Relaxed structures: Pnma NiSi(001) on Fm-3m CdF2(111)

6 cells of NiSi(001) on 8 of CdF2(111), with [010] along [1-21]; the film is strained by −0.8% and −1.1% in the plane and +1.3% along its normal. The learned potential PET-MAD placed the film on the substrate, for up to three pairs of terminations. DFT then relaxed up to 6 Å on each side of the interface, with the rest of the substrate held and the rest of the film rigid, and the same atoms of each slab alone.

The interface (48 Cd, 96 F, 60 Ni and 60 Si atoms), relaxed in r2SCAN+rVV10:
264
Lattice="0 6.5872 0 -15.2126 0 0 0 0 46.08" pbc="T T F"
F -15.211 0.004 7.111
F -11.408 0.004 7.111
F -7.605 0.004 7.111
F -3.802 0.004 7.111
F -13.309 3.297 7.111
F -9.506 3.297 7.111
F -5.703 3.297 7.111
F -1.9 3.297 7.111
Cd -13.307 1.1 7.889
Cd -9.504 1.1 7.889
Cd -5.701 1.1 7.889
Cd -1.898 1.1 7.889
Cd -15.209 4.394 7.889
Cd -11.406 4.394 7.889
Cd -7.603 4.394 7.889
Cd -3.799 4.394 7.889
F -15.21 2.197 8.684
F -11.407 2.197 8.684
F -7.604 2.197 8.684
F -3.801 2.197 8.684
F -13.309 5.491 8.684
F -9.506 5.491 8.684
F -5.703 5.491 8.684
F -1.899 5.491 8.684
F -13.31 1.099 10.228
F -9.507 1.099 10.228
F -5.704 1.099 10.228
F -1.901 1.099 10.228
F -11.408 4.393 10.228
F -7.605 4.393 10.228
F -3.802 4.393 10.228
F 0.001 4.393 10.228
Cd -11.409 2.196 10.991
Cd -7.606 2.196 10.991
Cd -3.803 2.196 10.991
Cd 0.001 2.196 10.991
Cd -13.31 5.489 10.991
Cd -9.507 5.489 10.991
Cd -5.704 5.489 10.991
Cd -1.901 5.489 10.991
F -11.41 0 11.773
F -7.607 0 11.773
F -3.804 0 11.773
F 0 0 11.773
F -13.311 3.293 11.773
F -9.508 3.293 11.773
F -5.705 3.293 11.773
F -1.902 3.293 11.773
F -11.409 2.196 13.312
F -7.606 2.196 13.312
F -3.803 2.196 13.312
F 0 2.196 13.312
F -13.311 5.489 13.312
F -9.508 5.489 13.312
F -5.705 5.489 13.312
F -1.902 5.489 13.312
Cd -11.409 0 14.089
Cd -7.606 0 14.089
Cd -3.803 0 14.089
Cd 0 0 14.089
Cd -13.311 3.294 14.089
Cd -9.508 3.294 14.089
Cd -5.705 3.294 14.089
Cd -1.902 3.294 14.089
F -13.311 1.098 14.865
F -9.508 1.098 14.865
F -5.705 1.098 14.865
F -1.902 1.098 14.865
F -11.409 4.391 14.865
F -7.606 4.391 14.865
F -3.803 4.391 14.865
F 0 4.391 14.865
F -11.409 0 16.417
F -7.606 0 16.417
F -3.803 0 16.417
F 0 0 16.417
F -13.311 3.294 16.417
F -9.508 3.294 16.417
F -5.705 3.294 16.417
F -1.902 3.294 16.417
Cd -13.311 1.098 17.194
Cd -9.508 1.098 17.194
Cd -5.705 1.098 17.194
Cd -1.902 1.098 17.194
Cd -11.409 4.391 17.194
Cd -7.606 4.391 17.194
Cd -3.803 4.391 17.194
Cd 0 4.391 17.194
F -11.409 2.196 17.97
F -7.606 2.196 17.97
F -3.803 2.196 17.97
F 0 2.196 17.97
F -13.311 5.489 17.97
F -9.508 5.489 17.97
F -5.705 5.489 17.97
F -1.902 5.489 17.97
F -13.253 1.17 19.5
F -1.977 1.163 19.488
F -0.026 4.334 19.471
F -11.46 4.429 19.536
F -3.792 4.439 19.537
F -9.418 0.965 19.569
F -5.789 1.007 19.565
F -7.614 4.506 19.572
Cd -0.013 2.152 20.237
Cd -13.351 5.546 20.244
Cd -1.871 5.53 20.223
Cd -11.374 2.232 20.269
Cd -3.877 2.241 20.252
Cd -7.623 2.214 20.374
Cd -9.519 5.428 20.422
Cd -5.737 5.449 20.373
F -0.018 0.006 20.789
F -9.516 3.218 20.887
F -11.442 0.05 21.031
F -3.77 0.068 21.02
F -5.718 3.234 20.98
F -1.897 3.319 21.016
F -13.413 3.372 21.02
F -7.589 0.057 21.472
F -0.035 1.945 22.648
F -11.591 2.322 22.638
F -1.724 5.582 22.621
F -13.542 5.704 22.65
F -3.808 2.333 22.704
F -10.074 4.992 22.721
F -5.385 5.261 22.683
F -7.66 2.802 22.819
Cd -3.635 0.037 23.188
Cd -11.448 0.06 23.235
Cd -13.493 3.325 23.188
Cd -1.783 3.341 23.175
Cd -7.363 0.597 23.594
F -9.565 0.938 23.801
Cd -5.618 3.385 23.933
Cd -9.684 3.209 24.085
Cd -15.13 6.415 24.153
F -2.264 1.543 24.55
F -0.006 3.796 24.494
F -12.319 4.799 24.536
F -12.961 1.484 24.643
F -7.789 4.968 24.609
F -2.855 4.761 24.732
F -4.885 0.132 24.857
Si -6.787 1.621 25.927
Si -11.706 4.786 26.126
Si -1.693 1.492 26.165
Si -12.293 1.577 26.227
Si -7.245 4.862 26.201
Si -2.232 4.894 26.311
Ni -10.552 2.993 26.633
Ni -5.55 3.408 26.619
Ni -10.606 0.091 26.69
Ni -0.457 3.387 26.657
Ni -5.479 6.326 26.709
Ni -0.462 6.33 26.663
Ni -7.945 0.111 27.322
Ni -7.997 3.032 27.317
Ni -13.021 6.3 27.321
Ni -2.886 3.006 27.36
Ni -13.029 3.372 27.385
Ni -2.927 0.101 27.454
Si -14.504 1.549 27.681
Si -9.434 4.87 27.654
Si -4.614 1.6 27.802
Si -4.32 4.814 27.87
Si -9.572 1.546 28.029
Si -14.638 4.865 28.007
Si -11.346 3.219 28.843
Si -6.334 3.242 28.816
Si -1.217 3.189 28.846
Si -6.309 6.49 28.832
Si -11.382 6.497 28.858
Si -1.219 6.53 28.875
Ni -12.981 1.567 29.448
Ni -7.922 4.862 29.444
Ni -7.873 1.562 29.506
Ni -2.836 1.584 29.504
Ni -2.802 4.846 29.495
Ni -12.936 4.857 29.505
Ni -5.359 1.581 30.093
Ni -0.272 1.576 30.119
Ni -10.419 4.862 30.116
Ni -5.355 4.857 30.128
Ni -10.421 1.567 30.174
Ni -0.271 4.851 30.158
Si -8.833 3.226 30.748
Si -13.9 6.521 30.747
Si -3.771 6.507 30.737
Si -13.896 3.197 30.755
Si -3.766 3.219 30.759
Si -8.831 6.492 30.752
Si -12.081 1.568 31.659
Si -7.01 1.568 31.659
Si -1.939 1.568 31.659
Si -12.081 4.862 31.659
Si -7.01 4.862 31.659
Si -1.939 4.862 31.659
Ni -10.496 3.214 32.279
Ni -5.425 3.214 32.279
Ni -0.354 3.214 32.279
Ni -10.496 6.508 32.279
Ni -5.425 6.508 32.279
Ni -0.354 6.508 32.279
Ni -13.031 3.214 32.953
Ni -7.96 3.214 32.953
Ni -2.889 3.214 32.953
Ni -13.031 6.507 32.953
Ni -7.96 6.507 32.953
Ni -2.889 6.507 32.953
Si -14.616 1.568 33.573
Si -9.545 1.568 33.573
Si -4.474 1.568 33.573
Si -14.616 4.861 33.573
Si -9.545 4.861 33.573
Si -4.474 4.861 33.573
Si -11.37 3.216 34.469
Si -6.299 3.216 34.469
Si -1.228 3.216 34.469
Si -11.37 6.51 34.469
Si -6.299 6.51 34.469
Si -1.228 6.51 34.469
Ni -12.949 1.569 35.095
Ni -7.878 1.569 35.095
Ni -2.807 1.569 35.095
Ni -12.949 4.863 35.095
Ni -7.878 4.863 35.095
Ni -2.807 4.863 35.095
Ni -10.431 1.569 35.744
Ni -5.36 1.569 35.744
Ni -0.289 1.569 35.744
Ni -10.431 4.862 35.744
Ni -5.36 4.862 35.744
Ni -0.289 4.862 35.744
Si -13.924 3.216 36.339
Si -8.854 3.216 36.339
Si -3.783 3.216 36.339
Si -13.924 6.51 36.339
Si -8.854 6.51 36.339
Si -3.783 6.51 36.339
Si -12.083 1.57 37.329
Si -7.012 1.57 37.329
Si -1.941 1.57 37.329
Si -12.083 4.864 37.329
Si -7.012 4.864 37.329
Si -1.941 4.864 37.329
Ni -10.531 3.217 37.835
Ni -5.46 3.217 37.835
Ni -0.389 3.217 37.835
Ni -10.531 6.511 37.835
Ni -5.46 6.511 37.835
Ni -0.389 6.511 37.835
Ni -13.112 3.217 38.496
Ni -8.041 3.217 38.496
Ni -2.97 3.217 38.496
Ni -13.112 6.51 38.496
Ni -8.041 6.51 38.496
Ni -2.97 6.51 38.496
Si -14.6 1.568 38.975
Si -9.529 1.568 38.975
Si -4.459 1.568 38.975
Si -14.6 4.862 38.975
Si -9.529 4.862 38.975
Si -4.459 4.862 38.975

The strained slab of Pnma NiSi(001) alone (60 Ni and 60 Si atoms), relaxed in r2SCAN+rVV10:
120
Lattice="0 6.5872 0 -15.2126 0 0 0 0 25.92" pbc="T T F"
Si -6.599 1.561 6.486
Si -11.647 4.854 6.505
Si -1.547 4.854 6.471
Si -12.342 1.56 6.795
Si -2.24 1.56 6.838
Si -7.274 4.854 6.796
Ni -10.6 0.129 7.116
Ni -0.496 0.133 7.142
Ni -10.6 2.993 7.116
Ni -0.496 2.989 7.142
Ni -5.54 3.415 7.12
Ni -5.54 6.293 7.119
Ni -8.001 0.179 7.676
Ni -8.001 2.943 7.677
Ni -13.068 3.481 7.675
Ni -2.942 3.484 7.682
Ni -13.068 6.227 7.676
Ni -2.942 6.224 7.683
Si -9.49 4.854 8.047
Si -4.458 1.561 8.071
Si -14.431 1.561 8.235
Si -14.787 4.854 8.245
Si -9.611 1.56 8.468
Si -4.559 4.854 8.47
Si -11.431 3.245 9.243
Si -6.37 3.187 9.247
Si -11.43 6.461 9.244
Si -6.371 6.52 9.247
Si -1.311 3.208 9.261
Si -1.31 6.499 9.261
Ni -2.882 1.559 9.801
Ni -7.963 4.853 9.806
Ni -12.968 1.559 9.875
Ni -7.902 1.56 9.918
Ni -13.015 4.853 9.886
Ni -2.843 4.853 9.915
Ni -5.38 1.559 10.519
Ni -0.318 1.56 10.518
Ni -10.461 4.853 10.527
Ni -0.315 4.853 10.525
Ni -10.466 1.559 10.565
Ni -5.406 4.853 10.568
Si -13.948 3.199 11.151
Si -8.874 3.227 11.151
Si -3.806 3.189 11.151
Si -13.948 6.506 11.151
Si -8.874 6.479 11.151
Si -3.806 6.516 11.152
Si -12.123 1.559 12.059
Si -7.052 1.559 12.059
Si -1.981 1.559 12.059
Si -12.123 4.852 12.059
Si -7.052 4.852 12.059
Si -1.981 4.852 12.059
Ni -10.538 3.205 12.679
Ni -5.467 3.205 12.679
Ni -0.396 3.205 12.679
Ni -10.538 6.498 12.679
Ni -5.467 6.498 12.679
Ni -0.396 6.498 12.679
Ni -13.073 3.204 13.353
Ni -8.002 3.204 13.353
Ni -2.931 3.204 13.353
Ni -13.073 6.498 13.353
Ni -8.002 6.498 13.353
Ni -2.931 6.498 13.353
Si -14.658 1.558 13.973
Si -9.587 1.558 13.973
Si -4.516 1.558 13.973
Si -14.658 4.852 13.973
Si -9.587 4.852 13.973
Si -4.516 4.852 13.973
Si -11.412 3.207 14.869
Si -6.341 3.207 14.869
Si -1.27 3.207 14.869
Si -11.412 6.5 14.869
Si -6.341 6.5 14.869
Si -1.27 6.5 14.869
Ni -12.991 1.56 15.495
Ni -7.92 1.56 15.495
Ni -2.849 1.56 15.495
Ni -12.991 4.853 15.495
Ni -7.92 4.853 15.495
Ni -2.849 4.853 15.495
Ni -10.473 1.559 16.144
Ni -5.402 1.559 16.144
Ni -0.331 1.559 16.144
Ni -10.473 4.853 16.144
Ni -5.402 4.853 16.144
Ni -0.331 4.853 16.144
Si -13.966 3.207 16.739
Si -8.896 3.207 16.739
Si -3.825 3.207 16.739
Si -13.966 6.5 16.739
Si -8.896 6.5 16.739
Si -3.825 6.5 16.739
Si -12.125 1.561 17.729
Si -7.054 1.561 17.729
Si -1.984 1.561 17.729
Si -12.125 4.854 17.729
Si -7.054 4.854 17.729
Si -1.984 4.854 17.729
Ni -10.573 3.208 18.235
Ni -5.502 3.208 18.235
Ni -0.431 3.208 18.235
Ni -10.573 6.501 18.235
Ni -5.502 6.501 18.235
Ni -0.431 6.501 18.235
Ni -13.154 3.207 18.896
Ni -8.083 3.207 18.896
Ni -3.012 3.207 18.896
Ni -13.154 6.501 18.896
Ni -8.083 6.501 18.896
Ni -3.012 6.501 18.896
Si -14.642 1.559 19.375
Si -9.571 1.559 19.375
Si -4.501 1.559 19.375
Si -14.642 4.852 19.375
Si -9.571 4.852 19.375
Si -4.501 4.852 19.375
